Relaxed structures from a DFT study of a Si vacancy near the interface of HfO2 on Si(001)

They can include metastable forms and reference structures, such as a clean host or a free molecule. Learned potentials proposed many of the starting structures, and made any amorphous part.

A periodic cell (H4Hf39O90Si103, charge +1, net moment 1 μB), relaxed in HSE06:
236
Lattice="10.8885 0 0 0 10.8885 0 -0.3885 -0.5417 31.6355" pbc="T T T"
O 1.336 9.304 0.213
O 1.189 4.099 0.328
Si 7.642 8.363 0.409
Si 0.176 10.442 0.426
Si 5.386 10.701 0.465
Si 2.414 3.039 0.567
Si 10.875 5.15 0.678
Si 2.402 8.182 0.739
Si 7.455 3.133 0.806
Si 5.845 4.928 0.753
Si 1.247 1.276 1.708
Si 9.336 9.441 1.724
Si 6.548 1.292 1.917
Si 6.703 6.76 1.917
Si 3.944 9.475 1.909
Si 9.315 3.993 1.968
Si 3.985 4.063 1.958
Si 1.146 6.701 2.01
Si 2.558 -0.023 3.206
Si 10.738 2.559 3.179
Si 10.628 8.108 3.234
Si 8.027 10.809 3.168
Si 5.215 2.618 3.327
Si 2.592 5.391 3.312
Si 8.052 5.435 3.324
Si 5.288 8.081 3.256
Si 1.162 9.479 4.544
Si 9.368 1.259 4.579
Si 1.2 3.961 4.575
Si 6.633 4.021 4.603
Si 6.676 9.44 4.582
Si 3.874 1.269 4.669
Si 3.923 6.758 4.655
Si 9.385 6.757 4.691
Si 5.3 -0.093 5.945
Si 8.007 2.642 5.934
Si 2.521 8.124 5.94
Si 10.707 -0.09 5.959
Si 2.527 2.638 6.007
Si 10.754 5.346 5.962
Si 5.274 5.361 5.989
Si 7.984 8.077 6.017
Si 1.162 1.271 7.343
Si 6.647 1.281 7.313
Si 9.362 3.997 7.307
Si 1.206 6.726 7.321
Si 3.919 9.45 7.291
Si 9.35 9.452 7.343
Si 3.915 4 7.355
Si 6.641 6.674 7.382
Si 2.568 -0.087 8.657
Si 7.993 -0.069 8.701
Si 5.288 2.621 8.703
Si 10.693 2.653 8.684
Si 2.558 5.374 8.7
Si 5.253 8.08 8.656
Si 10.704 8.068 8.675
Si 8.004 5.271 8.75
Si 1.168 4.009 10.039
Si 3.943 6.724 10.043
Si 9.347 6.706 10.047
Si 1.217 9.43 9.993
Si 6.599 9.446 10.026
Si 3.914 1.27 10.05
Si 9.358 1.291 10.064
Si 6.669 3.849 10.176
Si -0.106 -0.057 11.329
Si 5.222 -0.129 11.406
Si 2.525 2.633 11.381
Si 5.337 5.372 11.383
Si 10.697 5.351 11.417
Si 2.549 8.083 11.371
Si 7.952 8.075 11.363
Si 8.012 2.422 11.664
Si 3.903 4.043 12.65
Si 9.281 9.569 12.575
Si 1.183 6.753 12.72
Si 1.166 1.321 12.787
Si 9.349 4.01 12.824
Si 6.617 6.744 12.803
Si 3.842 9.455 12.773
Si 7.843 0.43 13.436
Si 10.634 8.197 13.957
Si 2.65 5.425 14.128
Si 5.232 8.142 14.117
Si 2.515 -0.026 14.157
Si -0.113 2.744 14.188
Si 7.996 5.398 14.179
Si 5.093 2.886 14.267
Si 6.658 9.831 14.935
Si 9.153 1.363 15.184
Si 9.402 6.835 15.409
Si 1.078 9.466 15.409
Si 3.906 1.342 15.522
Si 1.27 4.147 15.522
Si 6.586 4.096 15.588
Si 3.915 6.803 15.605
Si 8.039 8.509 16.302
Si 10.262 -0.219 16.49
Si 1.956 7.669 16.63
Si 5.523 0.058 16.694
Si 7.662 2.336 16.735
Si 0.288 5.934 16.714
Si 2.883 3.061 16.892
Si 5.114 5.299 17.081
O 9.117 9.568 17.126
O 6.826 7.928 17.162
O 6.602 1.174 17.266
O 4.002 4.122 17.521
O 10.553 0.485 17.947
H 8.377 2.876 17.914
O 4.948 9.987 17.89
H 2.175 8.082 18.032
O -0.029 5.462 18.216
O 2.375 2.354 18.259
O 5.769 5.853 18.462
Hf 5.977 8.059 19.015
Hf 9.232 10.259 19.271
Hf 0.994 1.431 19.436
O 7.749 8.973 19.365
O 3.913 7.934 19.548
O 1.665 10.337 19.489
Hf 3.671 10.043 19.676
O 10.567 2.866 19.751
O 8.576 6.159 19.833
O 8.078 0.904 19.864
O 4.332 1.097 19.939
O 5.976 3.048 20.027
Hf 10.113 4.878 19.968
Hf 3.947 3.198 20.238
O 10.117 8.781 20.278
O 2.488 4.59 20.486
Hf 6.841 4.982 20.463
O 5.51 9.755 20.55
O 10.49 0.408 20.733
O 8.512 3.796 20.662
O 6.526 7.154 20.713
Hf 6.243 0.915 20.767
O 2.084 2.006 21.039
O 4.821 5.091 21.038
Hf 3.341 6.649 21.128
Hf 8.389 7.876 21.157
Hf 9.211 2.022 21.37
O 0.349 5.298 21.539
Hf 0.852 9.6 21.452
O 1.52 7.67 21.563
O 2.938 10.097 21.59
O 7.627 9.893 21.867
O 7.316 1.938 22.183
O 4.042 2.905 22.246
Hf 1.662 3.837 22.285
O 4.424 7.709 22.304
O 9.144 6.379 22.404
O -0.22 2.838 22.539
O 6.903 4.963 22.496
O 5.236 0.467 22.62
Hf 3.186 0.871 22.736
Hf 5.713 9.131 22.748
O 10.194 8.762 22.829
O 3.047 5.473 22.926
Hf 0.164 6.79 22.995
O 1.093 -0.214 23.231
Hf 5.018 4.559 23.23
O 7.428 7.981 23.238
O 9.245 0.775 23.376
O 2.039 2.276 23.661
Hf 8.625 9.771 23.712
Hf 7.852 6.029 24.022
Hf 0.214 1.498 24.078
Hf 6.778 1.507 24.101
O 0.874 5.063 24.055
O 1.636 7.749 24.34
O 5.963 3.257 24.4
O 6.686 10.374 24.404
O 3.314 -0.248 24.479
O 5.751 6.009 24.516
O 4.996 8.601 24.749
O 9.939 6.664 24.832
Hf 2.619 6.015 24.95
O 3.675 4.271 25.082
O 8.556 4.432 25.223
Hf 1.668 9.593 25.265
O 0.259 2.87 25.538
O 5.136 1.341 25.599
O 8.87 9.62 25.698
O 0.737 0.415 25.775
O 7.992 1.526 25.759
Hf 10.525 4.812 25.77
O 7.667 7.057 25.843
Hf 4.796 10.278 25.892
Hf 5.693 7.265 26.109
Hf 4.395 3.014 26.394
O 1.423 5.673 26.546
O 3.671 6.842 26.491
Hf 9.429 7.78 26.571
O 0.358 8.731 26.727
O 3.068 9.503 26.775
Hf 7.82 3.292 26.868
O 5.957 4.178 26.913
O 6.235 9.195 27.048
Hf 8.036 -0.134 27.319
O 2.532 2.7 27.343
Hf 0.504 1.832 27.357
O 9.802 3.395 27.361
O 9.913 5.998 27.513
O 9.847 0.498 27.867
O 4.522 0.308 27.952
O 7.133 1.694 28.033
Hf 2.353 6.653 28.125
O 6.127 6.727 28.125
O 8.922 8.907 28.211
O 1.455 0.217 28.547
O 7.844 4.322 28.748
O 3.698 5.276 28.691
Hf -0.049 9.725 28.696
O 4.753 2.936 28.776
Hf 3.14 9.925 28.793
Hf 5.869 4.875 28.902
Hf 10.116 4.625 29.03
O 1.665 8.455 28.986
O 0.555 2.974 29.088
O 6.961 -0.456 29.185
Hf 2.53 3.606 29.17
O 1.226 5.354 29.188
Hf 6.379 8.473 29.188
Hf 5.664 1.152 29.285
O 4.403 8.46 29.264
O 7.484 7.351 30.517
O 10.253 10.207 30.541
O 4.49 -0.014 30.692
O 2.776 2.423 30.766
O 5.393 4.798 30.826
O 9.802 5.077 30.936
H 7.28 2.235 30.968
H 2.662 6.962 31.22
O 6.109 9.011 31.628

A periodic cell (H4Hf39O90Si103), relaxed in HSE06:
236
Lattice="10.8885 0 0 0 10.8885 0 -0.3885 -0.5417 31.6355" pbc="T T T"
O 6.572 9.637 0.086
O 1.395 9.365 0.211
O 1.228 4.154 0.348
Si 0.207 10.472 0.439
Si 7.679 8.418 0.451
Si 2.43 3.068 0.604
Si 5.502 10.808 0.579
Si 0.011 5.194 0.692
Si 5.886 4.956 0.769
Si 2.46 8.25 0.762
Si 7.51 3.175 0.855
Si 1.262 1.313 1.743
Si 9.386 9.48 1.774
Si 6.729 6.8 1.939
Si 3.997 9.548 1.94
Si 6.637 1.365 2.038
Si 9.357 4.048 2.014
Si 4.024 4.091 1.982
Si 1.189 6.756 2.017
Si 2.59 0.023 3.245
Si 8.098 -0.031 3.249
Si 10.77 2.607 3.225
Si 2.63 5.436 3.33
Si 5.321 8.132 3.288
Si 10.681 8.147 3.277
Si 5.254 2.678 3.396
Si 8.082 5.488 3.363
Si 1.237 4.011 4.611
Si 1.204 9.525 4.597
Si 6.711 9.486 4.625
Si 3.905 1.314 4.715
Si 9.421 1.32 4.658
Si 6.67 4.083 4.665
Si 3.956 6.806 4.69
Si 9.419 6.804 4.732
Si 5.33 -0.051 5.996
Si 10.749 -0.046 6.02
Si 2.555 2.682 6.048
Si 8.047 2.711 6.007
Si 5.307 5.422 6.042
Si 10.787 5.39 6.007
Si 2.562 8.167 5.997
Si 8.018 8.129 6.057
Si 1.193 1.319 7.397
Si 6.687 1.322 7.36
Si 3.945 4.045 7.389
Si 9.398 4.078 7.396
Si 6.675 6.743 7.431
Si 1.231 6.77 7.373
Si 3.957 9.49 7.364
Si 9.376 9.495 7.395
Si 2.585 -0.043 8.714
Si 5.327 2.672 8.73
Si 10.718 2.686 8.746
Si 2.585 5.408 8.74
Si 5.305 8.123 8.741
Si 10.722 8.111 8.733
Si 8.018 -0.037 8.761
Si 8.04 5.397 8.836
Si 3.938 1.321 10.067
Si 9.379 1.32 10.128
Si 1.196 4.05 10.085
Si 3.973 6.744 10.091
Si 1.22 9.464 10.053
Si 6.635 9.494 10.127
Si 6.703 3.934 10.181
Si 9.369 6.844 10.203
Si -0.072 -0.005 11.416
Si 2.602 2.697 11.407
Si 5.361 5.39 11.438
Si 2.546 8.082 11.395
Si 5.206 -0.085 11.458
Si 10.707 5.372 11.468
Si 7.986 2.478 11.642
Si 8.014 8.284 11.615
Si 3.981 4.022 12.75
Si 1.283 1.341 12.79
Si 9.374 3.98 12.849
Si 1.236 6.723 12.763
Si 3.839 9.426 12.795
Si 6.659 6.759 12.854
Si 9.433 9.805 12.953
Si 6.542 0.986 13.057
Si -0.138 8.17 14.013
Si 2.652 5.37 14.129
Si 5.226 8.107 14.147
Si 2.56 -0.048 14.212
Si -0.107 2.63 14.17
Si 5.25 2.635 14.171
Si 8.018 5.354 14.202
Si 9.273 0.862 14.755
Si 6.63 9.899 14.775
Si 9.413 6.832 15.394
Si 1.26 4.082 15.535
Si 1.21 9.369 15.493
Si 3.898 1.343 15.605
Si 6.67 3.929 15.562
Si 3.972 6.684 15.618
Si 8.039 8.552 16.203
Si 7.799 2.003 16.361
Si 10.354 10.578 16.462
Si 5.521 -0.016 16.644
Si 0.283 5.894 16.698
Si 2.032 7.54 16.681
Si 2.893 3.024 16.917
Si 5.222 5.164 17.051
O 6.824 7.982 17.072
O 9.129 9.545 17.094
O 6.728 1.013 17.159
H 8.843 2.361 17.359
O 4.063 4.05 17.567
O 10.563 0.462 17.904
O 4.979 9.931 17.89
H 2.192 7.911 18.101
O -0.044 5.431 18.207
O 2.371 2.413 18.34
O 5.849 5.82 18.419
Hf 5.972 8.043 18.928
Hf 9.201 10.25 19.214
O 7.72 8.965 19.33
Hf 0.966 1.407 19.407
O 3.92 7.912 19.531
O 1.652 10.316 19.47
O 10.538 2.844 19.734
Hf 3.663 10.018 19.653
O 8.049 0.886 19.834
O 8.565 6.16 19.817
O 4.292 1.082 19.904
Hf 10.091 4.864 19.939
O 5.931 3.031 20.004
Hf 3.89 3.189 20.148
O 10.084 8.779 20.245
Hf 6.806 4.987 20.402
O 2.443 4.583 20.466
O 8.469 3.782 20.593
O 5.482 9.762 20.554
O 10.46 0.391 20.703
Hf 6.209 0.935 20.726
O 6.5 7.159 20.667
O 2.04 1.978 21.028
O 4.783 5.087 20.973
Hf 3.32 6.635 21.094
Hf 8.358 7.864 21.122
Hf 9.186 2.017 21.316
Hf 0.821 9.583 21.417
O 0.311 5.277 21.527
O 1.485 7.655 21.535
O 2.912 10.089 21.572
O 7.6 9.874 21.855
O 7.303 1.939 22.137
O 3.988 2.912 22.193
Hf 1.639 3.815 22.256
O 4.397 7.691 22.279
O 6.862 4.986 22.445
O 9.106 6.372 22.391
O -0.256 2.815 22.515
O 5.218 0.493 22.593
Hf 3.169 0.883 22.687
Hf 5.681 9.123 22.701
O 10.157 8.745 22.806
O 3.023 5.452 22.904
Hf 0.129 6.769 22.972
O 1.042 -0.254 23.222
Hf 4.996 4.538 23.181
O 7.382 7.968 23.225
O 9.191 0.76 23.377
O 2.004 2.253 23.641
Hf 8.589 9.746 23.686
O 0.84 5.041 24.033
Hf 7.8 6.02 23.995
Hf 0.177 1.479 24.051
Hf 6.771 1.504 24.052
O 5.987 3.257 24.318
O 1.608 7.715 24.316
O 3.287 -0.25 24.437
O 6.626 10.368 24.39
O 5.698 5.99 24.497
O 4.956 8.577 24.722
O 9.898 6.648 24.813
Hf 2.593 5.972 24.919
O 3.645 4.223 25.074
O 8.509 4.42 25.195
Hf 1.627 9.582 25.191
O 0.204 2.848 25.515
O 5.105 1.364 25.572
O 7.952 1.512 25.747
Hf 10.472 4.79 25.744
O 8.81 9.6 25.678
O 0.711 0.404 25.755
O 7.616 7.029 25.839
Hf 4.796 10.28 25.822
Hf 5.642 7.253 26.093
Hf 4.324 2.983 26.424
O 1.378 5.617 26.51
O 3.623 6.799 26.485
Hf 9.39 7.766 26.544
O 0.313 8.726 26.678
O 3.054 9.456 26.692
Hf 7.759 3.288 26.843
O 5.894 4.168 26.895
O 6.186 9.191 27.023
Hf 7.99 -0.125 27.29
Hf 0.447 1.816 27.336
O 9.746 3.378 27.339
O 2.461 2.679 27.353
O 9.881 5.983 27.496
O 4.464 0.318 27.928
O 9.808 0.47 27.855
O 7.11 1.708 28.023
Hf 2.258 6.583 28.084
O 6.036 6.742 28.144
O 8.885 8.882 28.199
O 1.41 0.187 28.519
Hf 3.072 9.877 28.643
O 7.793 4.34 28.722
O 3.625 5.258 28.712
Hf -0.106 9.702 28.69
O 4.694 2.935 28.76
Hf 5.802 4.87 28.892
O 1.626 8.4 28.917
Hf 10.037 4.601 29.022
O 6.945 -0.447 29.139
O 0.48 2.937 29.087
Hf 2.453 3.576 29.19
O 1.152 5.312 29.175
Hf 6.377 8.49 29.192
Hf 5.62 1.146 29.274
O 4.427 8.625 29.377
O 7.483 7.411 30.547
O 10.255 10.192 30.546
O 2.742 2.414 30.779
O 5.415 4.793 30.83
O 4.698 0.202 30.86
O 9.797 5.064 30.94
H 7.345 2.246 31.032
H 2.717 7.026 31.241

A periodic cell (H4Hf39O90Si103, charge -1, net moment 1 μB), relaxed in HSE06:
236
Lattice="10.8885 0 0 0 10.8885 0 -0.3885 -0.5417 31.6355" pbc="T T T"
O 6.586 9.621 0.07
O 1.414 9.346 0.199
O 1.245 4.138 0.333
Si 7.691 8.395 0.436
Si 0.223 10.45 0.431
Si 2.443 3.046 0.593
Si 5.526 10.796 0.581
Si 0.027 5.175 0.686
Si 7.531 3.157 0.848
Si 5.901 4.935 0.763
Si 2.48 8.232 0.754
Si 1.278 1.292 1.736
Si 9.403 9.45 1.759
Si 6.746 6.78 1.931
Si 4.017 9.53 1.935
Si 6.667 1.346 2.037
Si 9.376 4.028 2.011
Si 4.042 4.064 1.972
Si 1.21 6.735 2.009
Si 2.607 0.002 3.241
Si 10.788 2.584 3.223
Si 8.124 10.827 3.239
Si 2.65 5.412 3.321
Si 5.34 8.111 3.283
Si 10.698 8.123 3.269
Si 5.274 2.654 3.389
Si 8.099 5.467 3.359
Si 1.26 3.988 4.607
Si 1.221 9.5 4.591
Si 6.732 9.466 4.619
Si 3.926 1.292 4.712
Si 9.447 1.281 4.65
Si 6.689 4.058 4.662
Si 3.975 6.779 4.684
Si 9.438 6.782 4.728
Si 5.347 -0.077 5.995
Si 10.782 -0.069 6.027
Si 2.58 2.663 6.049
Si 8.061 2.66 5.989
Si 5.327 5.398 6.041
Si 10.806 5.363 6.001
Si 2.578 8.139 5.988
Si 8.042 8.114 6.051
Si 1.24 1.289 7.409
Si 6.694 1.297 7.369
Si 3.966 4.023 7.399
Si 9.426 4.011 7.359
Si 1.25 6.747 7.371
Si 6.699 6.726 7.419
Si 3.971 9.46 7.356
Si 9.398 9.479 7.396
Si 2.636 -0.068 8.741
Si 10.752 2.65 8.745
Si 2.601 5.388 8.748
Si 5.317 8.102 8.732
Si 10.748 8.094 8.731
Si 8.034 -0.058 8.766
Si 5.334 2.644 8.752
Si 8.06 5.323 8.764
Si 3.994 1.275 10.136
Si 9.39 1.313 10.129
Si 1.228 4.012 10.096
Si 3.985 6.732 10.098
Si 9.393 6.731 10.107
Si 1.237 9.463 10.067
Si 6.634 9.475 10.123
Si 6.728 3.925 10.166
Si -0.108 -0.043 11.434
Si 2.594 2.641 11.448
Si 5.356 5.348 11.438
Si 2.589 8.101 11.41
Si -0.14 5.361 11.462
Si 7.983 8.081 11.451
Si 5.352 -0.048 11.572
Si 8.026 2.512 11.635
Si 9.394 9.46 12.697
Si 1.211 1.332 12.846
Si 4.033 3.945 12.772
Si 1.309 6.688 12.762
Si 3.888 9.457 12.812
Si 9.399 4.012 12.857
Si 6.631 6.722 12.858
Si 6.836 0.984 13.213
Si -0.13 8.101 13.972
Si 2.721 5.348 14.132
Si 2.561 -0.03 14.208
Si 5.355 2.6 14.204
Si 8.009 5.356 14.221
Si 5.242 8.122 14.178
Si -0.131 2.691 14.25
Si 6.667 9.9 14.81
Si 9.032 1.244 14.955
Si 9.412 6.835 15.399
Si 1.091 9.47 15.427
Si 1.288 4.137 15.541
Si 3.916 1.354 15.603
Si 6.613 4.023 15.63
Si 3.916 6.755 15.632
Si 8.04 8.561 16.203
Si 10.218 -0.168 16.396
Si 1.959 7.663 16.64
Si 5.541 0.017 16.673
Si 7.728 2.239 16.68
Si 0.29 5.941 16.7
Si 2.901 3.05 16.911
Si 5.156 5.247 17.068
O 6.858 7.955 17.104
O 9.098 9.598 17.087
O 6.651 1.098 17.28
O 4.048 4.081 17.613
O 10.529 0.509 17.892
H 8.504 2.693 17.861
O 4.994 9.93 17.911
H 2.174 8.034 18.055
O -0.026 5.465 18.214
O 2.377 2.417 18.335
O 5.812 5.858 18.451
Hf 5.971 8.06 18.92
Hf 9.204 10.259 19.192
O 7.716 8.985 19.343
Hf 0.95 1.416 19.374
O 3.905 7.924 19.533
O 1.644 10.333 19.459
Hf 3.655 10.025 19.637
O 10.54 2.864 19.742
O 8.05 0.886 19.845
O 8.553 6.178 19.81
O 4.276 1.093 19.912
Hf 10.083 4.881 19.922
O 5.919 3.043 20.003
Hf 3.876 3.202 20.108
O 10.086 8.788 20.227
Hf 6.794 5.009 20.389
O 2.435 4.597 20.454
O 8.458 3.798 20.583
O 5.465 9.779 20.566
O 10.46 0.404 20.696
Hf 6.201 0.954 20.713
O 6.495 7.185 20.683
O 2.026 1.991 21.012
O 4.774 5.102 20.971
Hf 3.308 6.645 21.079
Hf 8.358 7.879 21.115
Hf 9.18 2.034 21.299
Hf 0.811 9.595 21.401
O 0.301 5.281 21.517
O 1.472 7.663 21.53
O 2.895 10.102 21.563
O 7.588 9.877 21.862
O 7.299 1.954 22.128
O 3.97 2.927 22.173
Hf 1.632 3.814 22.234
O 4.379 7.696 22.279
O 6.85 4.99 22.438
O 9.095 6.371 22.385
O -0.265 2.82 22.515
O 5.218 0.517 22.59
Hf 3.172 0.902 22.657
Hf 5.674 9.121 22.683
O 10.133 8.742 22.786
O 3.009 5.455 22.895
Hf 0.118 6.771 22.958
O 1.017 -0.267 23.225
Hf 4.982 4.541 23.162
O 7.373 7.97 23.234
O 9.175 0.766 23.383
O 1.997 2.25 23.627
Hf 8.579 9.749 23.681
Hf 0.169 1.48 24.038
Hf 6.765 1.507 24.035
O 0.828 5.045 24.026
Hf 7.787 6.022 23.984
O 5.967 3.254 24.304
O 1.596 7.717 24.309
O 3.283 -0.245 24.417
O 6.609 10.373 24.387
O 5.685 5.988 24.49
O 4.947 8.574 24.715
O 9.887 6.65 24.807
Hf 2.581 5.973 24.905
O 3.63 4.224 25.066
O 8.5 4.417 25.189
Hf 1.622 9.59 25.166
O 0.197 2.848 25.506
O 5.098 1.366 25.573
O 0.708 0.408 25.749
O 7.937 1.512 25.747
Hf 10.463 4.791 25.732
O 8.794 9.598 25.676
O 7.606 7.02 25.841
Hf 4.792 10.281 25.802
Hf 5.631 7.252 26.084
Hf 4.318 2.986 26.411
O 1.369 5.612 26.501
O 3.613 6.795 26.479
Hf 9.38 7.764 26.535
O 0.3 8.731 26.665
O 3.049 9.456 26.672
Hf 7.753 3.286 26.836
O 5.889 4.167 26.887
O 6.175 9.19 27.019
Hf 7.98 -0.126 27.283
Hf 0.44 1.814 27.324
O 2.454 2.677 27.345
O 9.74 3.375 27.332
O 9.875 5.982 27.491
O 9.801 0.468 27.847
O 4.457 0.315 27.928
O 7.109 1.709 28.028
Hf 2.249 6.574 28.073
O 6.019 6.741 28.14
O 8.878 8.879 28.193
O 1.405 0.181 28.507
Hf 3.064 9.87 28.618
O 7.789 4.341 28.716
O 3.618 5.252 28.709
Hf -0.112 9.697 28.672
O 4.689 2.932 28.751
Hf 5.797 4.867 28.885
O 1.62 8.39 28.899
Hf 10.031 4.596 29.014
O 6.94 -0.45 29.132
O 0.474 2.93 29.08
Hf 2.447 3.567 29.183
O 1.146 5.303 29.168
Hf 6.369 8.488 29.188
Hf 5.614 1.144 29.271
O 4.42 8.632 29.377
O 7.483 7.393 30.528
O 10.267 10.172 30.538
O 2.746 2.392 30.762
O 5.421 4.777 30.823
O 4.724 0.208 30.873
O 9.805 5.046 30.937
H 7.367 2.229 31.024
H 2.733 7.005 31.232

A periodic cell (H4Hf39O90Si103, charge -2), relaxed in HSE06:
236
Lattice="10.8885 0 0 0 10.8885 0 -0.3885 -0.5417 31.6355" pbc="T T T"
O 6.597 9.615 0.057
O 1.434 9.341 0.19
O 1.265 4.136 0.319
Si 7.701 8.386 0.428
Si 0.238 10.44 0.429
Si 2.455 3.035 0.59
Si 5.546 10.793 0.589
Si 0.042 5.167 0.685
Si 7.549 3.15 0.848
Si 5.915 4.925 0.762
Si 2.498 8.228 0.753
Si 1.292 1.282 1.737
Si 9.419 9.436 1.755
Si 6.762 6.771 1.929
Si 4.035 9.523 1.937
Si 6.692 1.338 2.043
Si 4.059 4.05 1.97
Si 9.396 4.019 2.014
Si 1.229 6.727 2.006
Si 2.625 -0.006 3.245
Si 10.806 2.575 3.228
Si 8.148 10.815 3.241
Si 2.669 5.401 3.32
Si 5.36 8.102 3.286
Si 10.718 8.112 3.271
Si 5.294 2.645 3.393
Si 8.117 5.459 3.361
Si 1.282 3.977 4.611
Si 1.242 9.49 4.597
Si 6.755 9.456 4.622
Si 3.947 1.282 4.717
Si 9.47 1.266 4.656
Si 6.71 4.048 4.667
Si 3.997 6.767 4.686
Si 9.459 6.771 4.733
Si 5.371 -0.088 6.001
Si 10.806 -0.08 6.038
Si 8.082 2.645 5.992
Si -0.061 5.35 6.006
Si 5.35 5.389 6.049
Si 2.603 8.128 5.994
Si 2.603 2.653 6.056
Si 8.066 8.106 6.058
Si 1.271 1.275 7.42
Si 6.715 1.286 7.38
Si 3.989 4.012 7.409
Si 9.45 3.989 7.363
Si 1.271 6.737 7.375
Si 6.726 6.717 7.427
Si 4.001 9.447 7.364
Si 9.42 9.47 7.409
Si 5.351 8.097 8.747
Si 10.775 8.082 8.739
Si 2.671 -0.083 8.753
Si 8.054 -0.066 8.783
Si 5.354 2.634 8.767
Si 10.774 2.629 8.756
Si 8.09 5.308 8.764
Si 2.623 5.38 8.756
Si 1.251 3.996 10.102
Si 4.01 6.725 10.104
Si 9.409 6.718 10.108
Si 1.26 9.462 10.074
Si 4.031 1.255 10.162
Si 9.423 1.29 10.151
Si 6.754 3.919 10.172
Si 6.672 9.457 10.151
Si 5.38 5.343 11.447
Si 2.617 8.097 11.415
Si -0.124 -0.12 11.459
Si 2.608 2.621 11.461
Si -0.109 5.359 11.461
Si 8.067 8.092 11.468
Si 5.416 -0.042 11.614
Si 8.051 2.509 11.64
Si 1.193 1.308 12.834
Si 4.058 3.926 12.778
Si 1.335 6.685 12.77
Si 6.66 6.74 12.845
Si 3.91 9.468 12.818
Si 9.286 9.563 12.821
Si 9.409 4.024 12.852
Si 6.932 0.991 13.302
Si -0.148 8.118 13.893
Si 2.738 5.336 14.124
Si 2.557 -0.024 14.208
Si 5.379 2.587 14.213
Si -0.144 2.684 14.247
Si 8.009 5.362 14.222
Si 5.261 8.128 14.182
Si 6.657 9.922 14.85
Si 8.958 1.304 14.999
Si 9.419 6.863 15.36
Si 1.056 9.472 15.383
Si 1.272 4.15 15.534
Si 3.902 1.372 15.61
Si 6.584 4.052 15.64
Si 3.902 6.771 15.629
Si 8.026 8.563 16.185
Si 10.18 -0.166 16.362
Si 1.936 7.689 16.615
Si 5.518 0.034 16.686
Si 7.678 2.292 16.734
Si 0.275 5.965 16.674
Si 2.882 3.071 16.901
Si 5.127 5.268 17.069
O 6.874 7.933 17.12
O 9.092 9.59 17.09
O 6.618 1.119 17.321
O 4.03 4.091 17.639
O 10.513 0.519 17.866
H 8.422 2.763 17.931
O 4.985 9.932 17.935
H 2.16 8.059 18.032
O -0.042 5.482 18.196
O 2.367 2.427 18.334
O 5.793 5.866 18.463
Hf 5.961 8.066 18.902
Hf 9.191 10.262 19.168
Hf 0.93 1.417 19.344
O 7.696 9 19.349
O 3.889 7.929 19.537
O 1.629 10.339 19.454
Hf 3.641 10.026 19.628
O 10.528 2.872 19.73
O 8.038 0.888 19.84
O 8.541 6.193 19.809
O 4.25 1.101 19.922
Hf 10.071 4.893 19.894
O 5.897 3.049 20
Hf 3.852 3.212 20.068
O 10.073 8.796 20.213
O 2.418 4.609 20.443
Hf 6.775 5.024 20.371
O 8.441 3.81 20.558
O 5.441 9.794 20.58
O 10.446 0.412 20.683
Hf 6.185 0.97 20.698
O 6.481 7.199 20.684
O 2.002 1.999 20.996
O 4.757 5.113 20.964
Hf 3.292 6.65 21.067
Hf 8.346 7.888 21.105
Hf 9.167 2.049 21.271
Hf 0.792 9.602 21.388
O 0.28 5.282 21.504
O 1.451 7.667 21.524
O 2.872 10.111 21.561
O 7.572 9.878 21.866
O 7.293 1.964 22.113
O 3.942 2.943 22.154
Hf 1.617 3.812 22.214
O 4.358 7.699 22.277
O 6.833 4.998 22.426
O 9.077 6.373 22.385
O 10.604 2.818 22.507
O 5.211 0.543 22.587
Hf 3.167 0.92 22.629
Hf 5.659 9.122 22.668
O 10.107 8.738 22.772
O 2.99 5.456 22.889
Hf 0.1 6.77 22.946
Hf 4.964 4.544 23.142
O 0.981 -0.279 23.228
O 7.352 7.971 23.238
O 9.148 0.769 23.395
O 1.98 2.246 23.613
Hf 8.562 9.747 23.676
Hf 0.151 1.479 24.026
Hf 6.759 1.51 24.017
O 0.809 5.046 24.018
Hf 7.766 6.023 23.975
O 5.953 3.253 24.278
O 1.58 7.716 24.303
O 3.27 -0.238 24.399
O 6.587 10.378 24.383
O 5.664 5.987 24.486
O 4.93 8.573 24.71
O 9.872 6.651 24.803
Hf 2.565 5.97 24.894
O 3.613 4.221 25.062
Hf 1.609 9.596 25.145
O 8.483 4.417 25.183
O 0.18 2.848 25.497
O 5.085 1.374 25.573
O 0.698 0.412 25.744
O 7.916 1.512 25.748
Hf 10.446 4.791 25.723
O 8.77 9.596 25.673
O 7.588 7.016 25.841
Hf 4.781 10.286 25.785
Hf 5.614 7.254 26.078
Hf 4.3 2.987 26.411
O 1.354 5.607 26.493
O 3.596 6.791 26.474
Hf 9.365 7.764 26.528
O 0.281 8.736 26.651
O 3.038 9.458 26.654
Hf 7.739 3.284 26.831
O 5.877 4.166 26.88
O 6.157 9.193 27.013
Hf 7.962 -0.125 27.278
Hf 0.425 1.814 27.315
O 2.436 2.677 27.344
O 9.727 3.374 27.327
O 9.863 5.983 27.487
O 9.786 0.467 27.842
O 4.442 0.318 27.928
O 7.101 1.712 28.033
Hf 2.234 6.565 28.065
O 5.998 6.744 28.139
O 8.865 8.877 28.189
O 1.393 0.178 28.497
Hf 3.049 9.865 28.598
O 4.676 2.933 28.744
O 7.778 4.344 28.71
O 3.604 5.247 28.709
Hf -0.125 9.694 28.662
Hf 5.783 4.867 28.881
O 1.607 8.382 28.881
Hf 10.016 4.593 29.011
O 6.928 -0.451 29.124
O 0.458 2.924 29.077
Hf 2.431 3.56 29.185
O 1.131 5.297 29.161
Hf 6.358 8.489 29.191
Hf 5.601 1.144 29.271
O 4.408 8.645 29.379
O 7.482 7.384 30.516
O 10.276 10.159 30.534
O 2.747 2.376 30.751
O 5.426 4.766 30.82
O 4.747 0.22 30.889
O 9.81 5.035 30.937
H 7.382 2.222 31.023
H 2.749 7.003 31.228
